Relaxed structures: amorphous SiO2/HfO2 with an oxide layer of 50% Ba and 50% Lu

Each slab has the added oxide between SiO2 below and HfO2 above. Learned potentials melted, quenched and relaxed it. DFT then relaxed only its middle, for up to 12 steps.

A slab (Ba4Hf24Lu4O106Si24), relaxed in r2SCAN:
162
Lattice="10.5 0 0 0 10.5 0 0 0 30" pbc="T T F"
O 10.183 8.895 5.456
O 0.717 1.18 5.679
O 9.416 6.224 5.727
O 10.373 3.712 5.805
O 7.665 4.291 6.077
O 4.187 0.811 6.174
O 5.076 3.48 6.219
Si 9.2 7.764 6.222
Si 0.645 10.102 6.151
O 7.568 8.087 6.276
O 2.205 9.547 6.307
O 2.51 2.918 6.356
Si 9.216 4.729 6.381
Si 0.905 2.618 6.482
O 4.89 8.663 6.629
Si 3.995 2.358 6.748
Si 6.223 4.49 6.824
O 5.842 6.102 6.786
Si 3.746 9.859 6.847
Si 6.169 7.696 7.085
O 10.27 10.38 7.484
O 9.73 7.758 7.757
O 9.373 4.705 8.011
O 0.59 2.769 8.102
O 4.166 2.169 8.368
O 6.368 3.982 8.352
Si 9.988 9.17 8.498
O 3.679 10.112 8.467
O 6.127 0.39 8.649
O 6.428 7.874 8.708
Si 10.389 3.931 9.023
Si 4.596 0.791 9.13
O 0.977 9.071 9.118
O 8.571 9.499 9.175
Si 7.259 10.311 9.736
Si 6.052 4.637 9.876
O 0.949 4.771 9.864
O 9.327 3.233 10.12
Si 7.211 7.565 10.097
O 4.476 5.081 10.182
O 2.697 7.233 10.174
O 6.761 6.035 10.358
O 8.809 7.371 10.428
Si 1.749 8.534 10.473
O 7.786 1.055 10.594
O 4.664 0.788 10.705
O 6.698 3.479 10.795
O 6.796 9.053 10.794
Si 8.096 2.627 11.07
Si 3.572 6.148 11.081
O 2.693 9.586 11.3
Si 0.959 4.798 11.492
O 0.546 8.2 11.534
O 2.493 1.734 11.559
Si 9.741 7.264 11.739
Si 3.475 0.476 11.754
O 2.448 5.257 11.887
O 10.288 5.775 12.003
O 0.638 3.445 12.28
O 4.339 6.92 12.26
O 8.299 2.469 12.635
Si 1.598 2.246 12.815
O 8.83 7.637 13.027
O 0.608 0.99 13.122
O 4.142 0.218 13.172
Ba 7.358 10.233 13.48
Lu 3.66 8.697 13.745
O 7.193 5.618 13.905
O 2.444 2.753 14.043
Lu 5.159 6.124 14.212
Si 8.342 6.68 14.298
O 5.665 8.144 14.266
Si 0.553 0.198 14.534
O 1.707 9.531 14.635
O 2.868 6.937 14.841
O 9.552 10.162 14.843
Ba 8.566 3.234 14.99
O 9.535 5.819 15.014
Ba 1.545 4.743 15.277
O 7.975 7.712 15.508
O 0.779 1.197 15.817
O 6.813 1.512 15.866
O 4.035 9.163 16.007
Ba 3.524 1.337 16.055
O 3.762 3.923 16.337
O 5.256 6.257 16.318
Hf 2.313 8.2 16.401
O 0.214 8.01 16.644
Lu 6.019 8.215 16.57
Hf 9.181 6.697 17
Lu 10.249 10.155 17.017
Si 7.235 1.091 17.344
O 9.579 4.774 17.524
O 7.04 9.98 17.618
O 8.805 1.447 17.703
Hf 4.3 5.142 17.657
O 1.915 9.83 17.668
O 2.923 6.881 17.828
O 7.393 6.921 17.897
O 6.198 1.609 18.557
O 2.846 1.583 18.739
O 5.956 4.662 18.785
O 5.366 8.319 18.841
O 2.712 4.635 18.947
O 9.831 6.89 18.945
O 9.779 9.968 19.082
Hf 9.66 4.761 19.521
Hf 2.485 10.218 19.532
O 0.38 3.097 19.632
Hf 6.3 9.914 19.619
Hf 6.429 6.741 19.687
Hf 9.558 1.508 19.782
Hf 2.506 6.596 19.827
O 8.327 3.185 19.889
Hf 2.492 2.958 20.023
Hf 6.241 3.062 19.981
O 1.473 8.404 20.007
Hf 9.751 8.344 20.191
O 7.659 8.441 20.204
O 4.431 6.205 20.34
O 4.416 10.438 20.335
O 7.984 5.667 20.45
O 7.83 0.599 20.457
O 0.991 0.684 20.453
O 4.399 3.182 20.544
O 0.878 5.601 20.474
O 2.674 1.835 22.022
O 6.173 1.832 22.022
O 9.68 1.837 22.023
O 2.672 7.084 22.02
O 6.177 7.081 22.018
O 9.684 7.086 22.021
O 2.67 4.557 22.218
O 6.173 4.554 22.215
O 9.674 4.557 22.215
O 2.675 9.807 22.221
O 6.174 9.804 22.215
O 9.676 9.807 22.22
Hf 0.925 0.422 22.508
Hf 4.423 0.42 22.507
Hf 7.923 0.419 22.507
Hf 0.923 5.674 22.504
Hf 4.421 5.669 22.5
Hf 7.922 5.669 22.503
Hf 2.67 3.084 23.607
Hf 6.17 3.083 23.607
Hf 9.673 3.086 23.607
Hf 2.674 8.333 23.607
Hf 6.174 8.331 23.605
Hf 9.677 8.335 23.609
O 0.924 1.792 23.98
O 4.422 1.787 23.98
O 7.919 1.788 23.978
O 0.92 4.234 24.034
O 4.422 4.229 24.028
O 7.922 4.23 24.029
O 0.924 7.04 23.981
O 4.425 7.035 23.974
O 7.924 7.037 23.974
O 0.926 9.483 24.037
O 4.426 9.477 24.032
O 7.922 9.479 24.033

A slab (Ba4Hf24Lu4O106Si24), relaxed in r2SCAN:
162
Lattice="10.5 0 0 0 10.5 0 0 0 29" pbc="T T F"
O 1.71 0.561 5.026
O 2.025 3.406 5.153
O 2.77 6.049 5.415
O 9.518 6.581 5.405
O 8.828 3.955 5.464
O 4.935 7.755 5.529
O 2.35 8.626 5.533
O 10.242 9.147 5.499
Si 1.447 2 5.747
O 10.325 1.927 5.869
Si 1.227 9.735 5.869
O 7.623 1.511 5.974
Si 3.375 7.465 5.984
Si 2.111 4.739 6.129
O 7.717 8.217 6.08
Si 8.882 2.516 6.241
Si 9.522 5.212 6.248
Si 9.323 7.994 6.188
Si 6.15 8.318 6.5
O 0.576 4.932 6.628
O 5.924 9.937 6.592
Si 6.875 0.625 7.14
O 2.175 1.933 7.204
O 3.033 4.495 7.425
O 1.116 10.161 7.458
O 8.635 5.38 7.616
O 3.365 7.484 7.609
O 9.944 7.774 7.694
O 8.842 2.826 7.839
O 5.944 7.46 7.88
O 8.086 10.448 7.985
O 5.98 1.523 8.133
Si 1.67 0.915 8.356
Si 8.258 4.146 8.591
Si 4.543 7.228 8.699
O 6.67 3.954 8.814
Si 3.433 4.474 9.009
O 0.652 1.856 9.228
O 4.214 3.077 9.201
Si 10.345 8.181 9.211
Si 5.778 2.631 9.319
O 4.495 5.741 9.268
O 2.623 0.072 9.424
O 1.445 8.053 9.489
Si 8.541 10.363 9.534
O 10.038 9.741 9.551
O 9.197 3.913 9.93
O 4.054 8.242 9.882
Si 2.611 9.055 10.055
O 8.722 1.346 10.179
Si 9.946 2.446 10.156
O 9.398 7.336 10.218
O 7.557 9.265 10.199
O 2.49 4.673 10.285
O 5.981 2.137 10.808
O 6.96 6.682 11
Si 8.048 7.899 10.998
Lu 3.495 6.209 11.609
O 0.025 2.658 11.663
O 2.489 8.982 11.653
O 5.359 4.813 11.98
Ba 3.557 2.746 12.236
Si 6.253 6.12 12.392
O 8.264 8.312 12.489
O 1.492 0.723 12.582
Ba 7.462 2.86 12.697
O 5.07 7.142 12.845
O 9.272 0.745 12.901
Si 0.121 1.571 12.906
Si 1.908 9.672 13.053
O 2.773 5.516 13.328
O 7.377 5.723 13.541
O 0.623 8.856 13.531
Lu 9.087 9.365 13.983
O 3.153 9.797 14.041
O 0.29 2.421 14.27
O 5.487 2.298 14.444
Ba 0.529 6.068 14.782
Lu 4.183 6.485 14.815
Si 7.598 6.397 15.143
O 8.752 7.559 15.149
O 7.89 0.193 15.318
O 3.044 2.329 15.354
O 6.142 6.918 15.513
O 2.513 7.557 15.541
Si 4.487 3.025 15.591
O 4.451 4.61 15.774
Hf 6.212 0.891 15.96
O 8.28 5.168 16.015
Hf 2.828 9.42 16.038
O 1.166 10.494 15.984
Hf 1.145 2.091 16.054
O 4.902 9.976 16.184
O 1.089 4.082 16.483
O 5.282 2.531 16.916
Ba 9.259 9.927 17.459
O 10.424 1.65 17.638
O 3.468 8.521 17.846
O 10.294 6.32 17.938
O 6.647 0.519 17.957
O 3.312 0.679 18.038
Hf 8.524 5.037 18.085
O 6.806 6.155 18.092
Lu 5.172 4.679 18.217
O 3.19 5.752 18.164
Hf 1.328 4.873 18.302
Hf 4.834 9.936 18.347
O 7.298 3.504 18.523
O 10.019 3.966 19.023
O 1.924 3.159 19.108
O 8.545 8.403 19.37
Hf 3.235 7.29 19.502
O 1.433 8.381 19.498
Hf 6.69 1.924 19.557
Hf 10.444 2.093 19.581
O 4.904 3.072 19.583
O 5.206 8.451 19.638
Hf 3.263 1.831 19.661
Hf 6.846 7.272 19.726
Hf 10.308 7.368 19.716
O 8.599 1.161 19.953
O 5.046 0.595 20.094
O 1.472 5.936 20.13
O 8.509 5.917 20.094
O 5.061 5.956 20.102
O 1.476 0.851 20.175
O 3.278 1.896 21.763
O 6.779 1.903 21.768
O 10.272 1.9 21.757
O 3.287 7.144 21.759
O 10.277 7.146 21.753
O 6.794 7.151 21.762
O 10.28 9.872 21.947
O 3.284 4.617 21.959
O 6.782 4.623 21.965
O 10.282 4.617 21.955
O 3.285 9.869 21.951
O 6.783 9.873 21.958
Hf 1.531 0.484 22.236
Hf 5.034 0.487 22.249
Hf 8.531 0.491 22.242
Hf 1.532 5.73 22.24
Hf 5.034 5.735 22.248
Hf 8.536 5.739 22.244
Hf 10.279 3.147 23.347
Hf 3.285 8.398 23.341
Hf 6.788 8.401 23.347
Hf 10.283 8.399 23.337
Hf 3.279 3.146 23.351
Hf 6.78 3.153 23.355
O 1.524 1.85 23.712
O 5.026 1.853 23.725
O 8.532 1.858 23.721
O 1.533 7.103 23.707
O 5.038 7.104 23.717
O 8.543 7.107 23.719
O 1.53 4.294 23.774
O 5.027 4.296 23.779
O 8.533 4.301 23.776
O 1.534 9.544 23.762
O 5.034 9.544 23.771
O 8.536 9.551 23.769

A slab (Ba4Hf24Lu4O106Si24), relaxed in r2SCAN:
162
Lattice="10.5 0 0 0 10.5 0 0 0 30" pbc="T T F"
O 8.546 9.016 5.457
O 9.991 1.163 5.654
O 8.214 6.169 5.686
O 1.482 3.083 6.082
O 9.409 3.753 6.099
Si 7.879 7.685 6.22
Si 9.007 10.452 6.208
O 6.736 4.058 6.282
O 7.59 0.715 6.425
Si 10.462 2.546 6.443
O 2.165 5.665 6.365
O 6.249 7.796 6.375
Si 8.198 4.75 6.529
O 4.088 3.887 6.703
O 3.49 7.952 6.669
Si 2.477 4.132 6.85
O 5.176 10.099 6.891
Si 4.969 8.501 7.113
Si 5.566 3.624 7.331
Si 2.273 7.023 7.264
O 0.841 7.789 7.313
Si 6.334 0.602 7.443
O 9.816 9.944 7.533
O 5.664 2.043 7.644
O 8.616 7.689 7.658
O 10.492 2.224 8.025
Si 10.016 8.405 8.034
O 8.33 4.993 8.146
O 2.137 4.033 8.435
O 5.89 4.426 8.73
O 4.992 8.235 8.702
O 6.987 0.029 8.808
O 2.608 6.528 8.789
Si 7.31 4.896 9.41
Si 10.499 1.469 9.526
O 9.9 8.037 9.608
Si 2.514 5.035 9.656
O 0.941 0.19 9.879
Si 3.916 7.97 9.863
O 2.807 9.088 9.893
O 9.02 0.984 9.978
O 7.551 6.443 10.066
Si 7.663 0.162 10.239
O 0.422 2.641 10.526
Si 8.546 7.704 10.498
O 3.772 4.907 10.57
O 1.162 5.145 10.568
O 7.4 3.926 10.675
O 7.746 9.101 10.662
Si 1.806 9.823 11.021
O 4.427 7.361 11.19
O 6.746 0.973 11.278
Si 0.522 3.914 11.473
O 1.032 8.448 11.66
O 9.583 4.476 11.905
O 9.098 7.496 12.01
O 2.439 0.033 12.245
Si 8.046 4.198 12.18
Lu 5.337 5.58 12.222
Si 6.904 1.43 12.825
O 1.38 3.724 12.785
Ba 2.476 6.153 12.829
Si 10.369 8.19 12.764
O 7.322 5.441 12.85
O 7.713 2.842 12.992
O 4.598 3.945 13.152
O 7.895 0.372 13.513
O 5.48 1.478 13.542
O 10.069 9.584 13.496
O 0.247 7.138 13.912
O 4.874 6.754 13.987
Si 4.533 2.698 14.169
O 3.027 2.135 14.345
Si 9.262 0.188 14.386
O 10.215 1.469 14.568
Ba 7.449 7.566 14.673
Hf 1.16 3.019 14.763
Ba 2.523 10.154 14.924
O 10.265 4.443 15.151
O 2.333 4.734 15.298
O 2.658 7.424 15.257
Si 4.272 7.164 15.488
O 5.144 3.033 15.641
Hf 0.881 6.077 15.596
O 8.646 9.98 15.713
O 5.075 8.518 15.963
Ba 7.981 3.42 16.174
O 7.143 5.817 16.245
O 1.686 2.471 16.633
O 4.512 6.043 16.628
Lu 3.744 4.082 16.874
O 0.613 9.749 16.872
O 0.368 6.277 17.364
Hf 9.171 10.225 17.651
O 9.657 1.59 17.79
Hf 6.421 5.971 18.048
Lu 5.536 9.218 18.032
O 3.482 10.016 18.217
O 7.192 0.227 18.319
O 7.55 7.796 18.356
Hf 0.906 2.4 18.456
O 7.747 4.508 18.485
Hf 1.498 9.336 18.565
O 2.476 3.94 18.677
O 5.023 4.525 18.688
O 2.248 7.522 18.873
O 5.101 7.38 19.017
Lu 1.119 5.681 19.222
O 9.979 9.089 19.168
O 1.528 0.753 19.279
O 10.401 3.788 19.444
O 4.988 2.047 19.991
Hf 8.583 7.775 20.127
Hf 3.461 0.647 20.179
Hf 6.729 0.775 20.212
Hf 3.894 3.902 20.219
Hf 8.648 4.378 20.219
O 9.888 6.225 20.2
O 5.143 9.93 20.168
Hf 3.667 7.698 20.275
O 7.693 2.524 20.711
O 2.896 5.832 20.697
O 7.45 6.048 20.714
O 2.504 9.359 20.732
O 2.565 2.474 20.775
O 7.684 9.522 20.785
O 3.733 0.714 22.382
O 8.985 0.717 22.391
O 3.732 4.218 22.384
O 8.982 4.22 22.391
O 3.734 7.717 22.382
O 8.985 7.715 22.39
O 1.205 0.722 22.582
O 6.457 0.723 22.582
O 1.204 4.221 22.579
O 6.456 4.223 22.582
O 1.206 7.72 22.581
O 6.458 7.723 22.584
Hf 2.32 2.472 22.867
Hf 7.572 2.472 22.874
Hf 2.321 5.971 22.867
Hf 7.572 5.972 22.876
Hf 2.321 9.471 22.867
Hf 7.573 9.472 22.875
Hf 4.984 0.72 23.967
Hf 10.237 0.721 23.974
Hf 4.985 4.221 23.968
Hf 10.237 4.221 23.973
Hf 4.985 7.721 23.969
Hf 10.237 7.72 23.973
O 3.69 2.469 24.337
O 8.941 2.472 24.347
O 3.692 5.972 24.339
O 8.942 5.973 24.349
O 3.691 9.469 24.34
O 8.943 9.468 24.348
O 0.883 2.472 24.395
O 6.131 2.471 24.395
O 0.885 5.97 24.394
O 6.131 5.971 24.396
O 0.883 9.472 24.394
O 6.131 9.473 24.395

A slab (Ba4Hf24Lu4O106Si24), relaxed in r2SCAN:
162
Lattice="10.5 0 0 0 10.5 0 0 0 29" pbc="T T F"
O 1.194 2.421 5.061
O 9.444 0.815 5.42
O 1.853 4.984 5.443
O 3.773 2.955 5.486
O 1.628 7.661 5.538
O 5.391 8.342 5.695
O 7.312 9.922 5.719
O 5.031 0.62 5.835
Si 2.246 3.444 5.778
O 3.962 6.274 5.765
O 1.341 10.381 5.84
Si 0.433 1.247 5.883
O 9.752 8.802 6.009
Si 2.404 6.354 6.133
O 6.418 5.698 6.266
Si 0.856 8.887 6.277
Si 5.823 9.786 6.308
Si 8.786 10.09 6.272
Si 4.861 2.137 6.393
O 6.269 3.005 6.405
Si 5.295 6.881 6.408
Si 6.443 4.4 7.258
O 0.125 1.775 7.386
O 2.088 3.343 7.377
O 2.34 6.485 7.763
O 4.353 1.982 7.944
O 1.108 8.76 7.875
O 5.719 9.681 7.937
O 8.699 10.322 7.888
O 5.27 7.155 8.01
O 5.158 4.375 8.253
O 7.704 4.504 8.289
Si 0.986 2.712 8.366
Si 1.553 7.498 8.776
Si 5.941 8.342 8.866
O 0.121 3.906 9.013
Si 4.632 3.111 9.112
O 7.533 8.269 9.135
Si 8.954 4.03 9.306
Si 8.318 9.694 9.341
O 1.728 1.771 9.401
O 2.672 8.19 9.7
O 8.443 2.576 9.801
O 0.506 6.78 9.79
O 7.306 0.254 10.033
O 5.781 2.474 10.083
O 3.489 3.723 10.058
O 5.172 8.617 10.256
O 9.498 9.371 10.403
Si 7.187 1.797 10.466
O 9.148 5.078 10.524
O 3.387 0.139 10.599
Si 3.652 9.019 10.637
Si 2.115 1.141 10.809
Si 0.111 5.749 11.025
O 0.827 0.397 11.328
O 1.415 4.782 11.29
Si 2.784 3.9 11.548
Si 10.235 9.845 11.774
O 2.442 2.296 11.889
O 7.295 1.828 12.097
O 3.403 8.562 12.142
O 9.776 2.742 12.482
O 10.049 6.233 12.468
O 0.571 8.697 12.547
O 3.724 4.303 12.746
O 9.173 0.07 12.792
Si 8.715 1.656 12.966
Si 2.151 8.685 13.186
Lu 9.146 4.512 13.484
Ba 4.573 1.579 13.827
O 2.156 7.282 13.933
O 2.331 10.05 13.987
O 8.384 2.042 14.484
Lu 0.207 6.882 14.639
O 0.191 4.824 14.734
Ba 4.281 5.924 14.746
O 7.589 5.021 14.96
Ba 1.03 2.516 15.411
O 8.849 7.115 15.822
O 3.361 1.145 15.942
O 6.151 1.121 15.88
Ba 8.271 9.788 15.89
O 6.276 7.259 15.976
O 3.824 8.136 16.017
Lu 7.359 3.06 16.136
O 5.376 3.976 16.148
Si 7.524 6.234 16.11
Lu 2.376 9.659 16.162
O 0.798 8.099 16.267
O 0.176 0.424 16.42
O 9.318 3.51 17.029
Hf 4.773 1.201 17.36
Hf 5.006 8.042 17.532
O 7.204 5.556 17.639
O 4.067 9.866 17.819
O 3.719 2.892 17.864
O 4.315 6.104 17.904
O 6.655 9.393 17.9
O 1.5 5.899 18.01
O 6.446 2.56 18.103
Hf 5.144 4.314 18.142
O 1.06 2.538 18.166
Hf 0.404 7.759 18.18
O 1.595 9.573 18.268
Hf 0.171 0.618 18.366
Hf 10.456 4.399 18.409
O 9.463 9.201 18.516
O 9.529 6.328 18.623
O 8.821 1.076 18.969
O 3.92 7.944 19.457
Hf 7.716 9.631 19.504
O 3.856 1.041 19.58
Hf 2.598 2.664 19.59
Hf 7.876 5.883 19.623
Hf 2.834 6.152 19.556
Hf 7.631 2.505 19.691
O 8.951 4.083 19.725
Hf 3.016 9.755 19.728
O 3.74 4.38 19.788
O 6.443 4.385 19.956
O 1.37 7.694 20.02
O 7.078 7.732 19.996
O 1.359 0.809 20.08
O 6.617 0.752 20.115
O 1.226 4.294 20.064
O 4.791 2.554 21.657
O 10.041 2.555 21.655
O 4.79 6.057 21.655
O 10.04 6.057 21.654
O 4.79 9.555 21.654
O 10.04 9.557 21.653
O 2.069 2.548 21.851
O 7.319 2.55 21.852
O 2.069 6.047 21.851
O 7.319 6.047 21.853
O 2.068 9.548 21.851
O 7.318 9.548 21.85
Hf 0.955 0.798 22.14
Hf 6.205 0.798 22.139
Hf 0.956 4.298 22.139
Hf 6.206 4.3 22.14
Hf 0.956 7.798 22.137
Hf 6.206 7.798 22.139
Hf 3.541 2.547 23.241
Hf 8.792 2.549 23.241
Hf 3.541 6.048 23.24
Hf 8.792 6.048 23.239
Hf 3.542 9.547 23.239
Hf 8.792 9.548 23.24
O 4.837 0.8 23.611
O 10.087 0.803 23.613
O 4.836 4.302 23.612
O 10.087 4.303 23.609
O 4.837 7.803 23.612
O 10.087 7.803 23.61
O 2.397 0.797 23.665
O 7.647 0.798 23.664
O 2.396 4.297 23.666
O 7.646 4.298 23.668
O 2.396 7.797 23.663
O 7.647 7.798 23.665

A slab (Ba4Hf24Lu4O106Si24), relaxed in r2SCAN:
162
Lattice="10.5 0 0 0 10.5 0 0 0 29" pbc="T T F"
O 4.05 3.231 5.017
O 6.595 4.036 5.09
O 1.349 4.02 5.27
O 7.47 6.649 5.28
O 6.12 1.372 5.427
O 5.039 7.69 5.436
O 3.249 5.728 5.5
Si 5.555 2.891 5.602
O 6.96 9.418 5.637
O 9.084 4.483 5.689
Si 2.902 4.169 5.75
Si 7.578 5.099 5.854
Si 6.583 7.89 5.917
O 8.576 0.774 6.109
Si 0.034 3.964 6.254
Si 3.808 7.034 6.264
Si 7.029 0.372 6.363
O 2.605 8.134 6.374
O 0.008 2.388 6.642
O 0.534 10.145 6.606
Si 9.966 0.881 6.919
O 5.448 2.96 7.208
O 2.979 3.756 7.341
Si 1.488 8.949 7.26
O 0.316 5.029 7.446
O 6.995 5.216 7.39
O 6.71 7.757 7.541
O 4.504 6.445 7.638
O 0.514 7.755 7.816
O 6.599 0.377 7.988
Si 6.077 6.374 8.108
Si 4.164 3.02 8.165
O 2.411 9.719 8.345
O 9.461 0.794 8.448
Si 0.559 6.25 8.457
O 3.743 1.508 8.574
Si 7.86 0.922 9.072
O 2.071 6.004 9.071
Si 3.059 0.294 9.365
O 4.531 3.857 9.435
O 7.396 2.379 9.714
O 10.095 5.979 9.738
O 6.058 6.093 9.732
O 4.31 10.164 10.23
O 1.848 0.796 10.311
O 3.373 7.856 10.27
O 8.613 8.106 10.292
O 7.991 0.075 10.406
Si 5.132 4.901 10.436
Si 2.656 6.454 10.502
O 3.819 5.501 11.164
Si 4.156 8.89 11.214
Si 8.834 9.42 11.159
Si 7.125 2.771 11.319
Si 10.476 5.802 11.323
O 6.091 4.114 11.429
O 10.426 9.786 11.443
O 1.419 6.6 11.534
Si 0.827 0.648 11.575
O 10.241 1.814 11.685
O 0.384 4.277 11.667
Lu 7.513 7.069 11.728
O 5.407 8.147 11.947
O 8.402 3.529 11.965
O 6.49 1.651 12.224
Si 9.924 3.206 12.447
O 9.395 6.325 12.369
O 3.229 9.307 12.452
O 8.007 9.142 12.555
O 1.744 0.794 12.897
O 6.435 6.433 13.527
Si 3.035 0.001 13.555
Lu 6.624 0.056 13.652
Si 5.217 7.516 13.655
Ba 4.353 3.981 13.876
O 3.829 6.796 13.941
O 4.258 0.974 13.985
O 10.053 3.305 14.032
Ba 1.251 7.697 14.081
O 5.609 8.806 14.528
O 2.493 9.811 14.892
O 7.96 0.782 14.978
O 2.359 3.081 15.119
Ba 8.002 5.338 15.412
O 0.284 5.655 15.525
Hf 0.642 3.716 15.806
O 5.804 3.936 15.925
Lu 2.743 1.183 16.03
O 0.239 8.29 16.345
O 0.482 1.119 16.387
Hf 8.84 1.485 16.558
O 9.287 3.397 16.805
Hf 0.408 6.52 17.436
Ba 4.637 8.35 17.361
O 1.508 4.471 17.5
O 7.016 1.617 17.564
Hf 5.524 3.101 17.628
Hf 0.624 9.802 17.598
O 2.644 10.135 17.567
O 3.928 1.871 17.654
O 8.885 6.221 17.786
O 7.252 9.037 17.905
O 2.198 7.361 18.044
O 9.309 0.399 18.25
O 4.287 4.387 18.774
O 6.813 4.075 18.899
O 10.362 8.216 18.931
O 6.046 6.895 19.007
Hf 7.133 0.165 19.064
Hf 8.086 7.633 19.13
O 5.201 10.487 19.197
O 1.144 0.234 19.386
Hf 3.272 0.563 19.381
Hf 2.13 4.218 19.414
Lu 9.057 4.323 19.366
O 0.502 5.703 19.484
O 0.351 3.022 19.584
Hf 1.625 7.553 19.935
Hf 10.12 1.274 20.003
Hf 5.66 5.258 19.96
O 8.275 2.134 20.168
O 2.894 2.404 20.217
O 2.911 5.932 20.324
O 7.977 5.915 20.337
O 2.862 9.176 20.271
O 8.137 9.379 20.289
O 4.386 0.652 21.93
O 9.634 0.653 21.923
O 4.383 4.149 21.93
O 9.633 4.15 21.925
O 4.381 7.647 21.924
O 9.63 7.648 21.919
O 7.103 0.648 22.12
O 1.856 0.652 22.124
O 1.853 4.149 22.124
O 7.102 4.147 22.123
O 1.849 7.65 22.113
O 7.101 7.649 22.113
Hf 2.97 2.401 22.414
Hf 8.219 2.398 22.407
Hf 2.967 5.901 22.408
Hf 8.217 5.899 22.402
Hf 2.967 9.399 22.405
Hf 8.217 9.398 22.4
Hf 0.38 0.648 23.511
Hf 5.631 0.646 23.515
Hf 0.378 4.149 23.513
Hf 5.631 4.147 23.515
Hf 0.378 7.649 23.505
Hf 5.63 7.646 23.508
O 1.524 2.4 23.938
O 4.332 2.402 23.894
O 6.775 2.396 23.934
O 9.581 2.401 23.885
O 1.522 5.902 23.932
O 4.331 5.902 23.885
O 6.775 5.9 23.93
O 9.58 5.904 23.881
O 1.524 9.396 23.93
O 4.333 9.397 23.88
O 6.776 9.394 23.93
O 9.582 9.4 23.875

A slab (Ba4Hf24Lu4O106Si24), relaxed in r2SCAN:
162
Lattice="10.5 0 0 0 10.5 0 0 0 29" pbc="T T F"
O 5.556 5.339 5.088
O 2.915 6.08 5.115
O 3.831 10.454 5.128
O 4.749 7.971 5.209
O 6.627 9.704 5.232
O 1.243 9.675 5.362
O 7.293 3.114 5.64
Si 4.431 6.442 5.594
O 9.223 9.119 5.63
O 1.045 4.351 5.749
O 0.517 7.113 5.747
Si 5.069 9.499 5.667
Si 2.395 0.167 5.926
O 1.891 1.73 5.981
Si 1.555 5.878 6.005
O 9.864 2.401 6.052
Si 6.113 4.17 6.087
Si 0.204 8.68 6.139
Si 7.862 9.688 6.308
Si 0.844 2.901 6.485
Si 8.362 2.306 6.618
O 4.822 3.277 6.559
O 8.015 0.734 6.797
O 4.457 6.346 7.208
O 5.171 9.845 7.267
O 6.718 4.893 7.426
O 2.683 10.059 7.413
O 7.599 8.615 7.523
O 1.917 5.953 7.586
O 0.293 8.938 7.746
Si 4.509 2.993 8.139
O 8.348 3.036 8.089
O 0.941 3.118 8.099
Si 4.021 10.445 8.248
O 3.85 1.557 8.338
Si 3.371 5.82 8.271
Si 7.117 3.914 8.669
O 3.652 4.265 8.688
O 5.905 2.858 8.945
Si 7.637 8.601 9.122
O 9.942 1.385 9.308
Si 10.457 8.392 9.267
O 8.963 7.724 9.413
O 3.793 6.836 9.516
Si 0.519 2.595 9.592
O 4.165 9.62 9.637
O 6.247 8.038 9.724
O 7.933 10.103 9.755
O 0.99 7.353 9.883
O 7.326 4.808 9.965
Si 4.66 8.096 10.098
O 10.18 3.843 10.196
Si 9.352 0.315 10.349
O 10.444 9.61 10.344
O 1.612 2.099 10.669
O 1.841 5.261 11.112
Si 0.987 6.562 11.311
Si 7.016 4.46 11.539
Ba 6.227 0.86 11.608
O 5.924 3.319 11.723
Si 9.989 4.371 11.697
O 4.489 8.019 11.688
O 9.018 0.851 11.809
O 9.995 6.003 11.774
O 8.443 3.903 12.076
Ba 3.925 4.918 12.148
O 6.569 5.817 12.275
O 1.417 7.612 12.499
Lu 1.542 1.961 12.814
O 0.187 3.525 12.882
O 4.533 10.299 13.123
Si 4.69 8.712 13.198
O 6.161 8.208 13.715
Lu 8.708 2.438 13.807
O 3.032 2.995 13.862
Ba 9.109 9.358 13.916
Si 2.015 7.38 14.02
O 7.373 0.891 14.068
O 3.483 8.081 14.082
O 2.311 5.79 14.208
Hf 6.868 6.3 14.23
O 0.135 1.033 14.255
O 7.463 4.334 14.527
O 0.97 7.918 15.113
O 8.526 6.623 15.226
Ba 5.086 1.212 15.359
Hf 2.797 4.314 15.476
O 5.431 6.05 15.56
O 9.323 2.923 15.78
Hf 0.53 1.637 16.188
O 1.358 3.349 16.221
O 4.618 3.707 16.159
Hf 8.638 4.729 16.18
O 2.267 0.669 16.534
Si 5.485 4.947 16.75
O 2.462 5.57 17.148
Lu 0.906 7.106 17.115
O 7 4.63 17.292
O 9.915 5.447 17.623
O 4.505 8.957 17.768
O 4.686 1.242 18.012
O 10.214 1.41 17.964
O 4.819 5.401 18.146
O 1.941 8.662 18.149
Hf 3.128 10.375 18.147
O 9.824 8.397 18.221
Hf 2.988 5.198 19.137
O 1.403 3.732 19.341
O 6.731 7.178 19.341
O 6.752 9.909 19.419
O 1.318 6.497 19.478
Hf 5.116 8.382 19.502
Hf 8.245 8.504 19.469
O 1.595 0.232 19.628
Hf 5.769 1.219 19.633
O 6.787 2.826 19.551
Hf 10.311 5.146 19.581
Hf 0.416 1.964 19.656
Lu 6.129 4.764 19.733
Hf 0.708 8.888 19.692
O 9.467 3.345 20.144
O 4.122 3.719 20.082
O 3.97 6.792 20.137
O 4.173 10.212 20.134
O 9.233 6.809 20.209
O 9.484 10.043 20.182
O 0.126 1.555 21.768
O 5.376 1.555 21.766
O 0.127 5.056 21.77
O 5.377 5.057 21.768
O 0.13 8.55 21.773
O 5.377 8.553 21.768
O 2.849 1.563 21.962
O 8.098 1.554 21.96
O 2.848 5.066 21.964
O 8.1 5.059 21.964
O 2.849 8.561 21.963
O 8.101 8.555 21.963
Hf 3.964 3.314 22.25
Hf 3.964 10.311 22.249
Hf 9.214 3.307 22.25
Hf 3.967 6.812 22.252
Hf 9.218 6.807 22.255
Hf 9.215 10.306 22.25
Hf 1.379 1.562 23.352
Hf 6.627 1.555 23.35
Hf 1.379 5.062 23.356
Hf 6.629 5.056 23.353
Hf 1.381 8.56 23.357
Hf 6.63 8.555 23.353
O 0.083 3.312 23.726
O 5.333 3.31 23.724
O 0.087 6.806 23.731
O 5.337 6.807 23.726
O 0.083 10.312 23.725
O 5.332 10.31 23.724
O 2.525 3.313 23.776
O 7.774 3.304 23.773
O 2.531 6.814 23.783
O 7.779 6.807 23.781
O 2.525 10.313 23.774
O 7.774 10.305 23.775
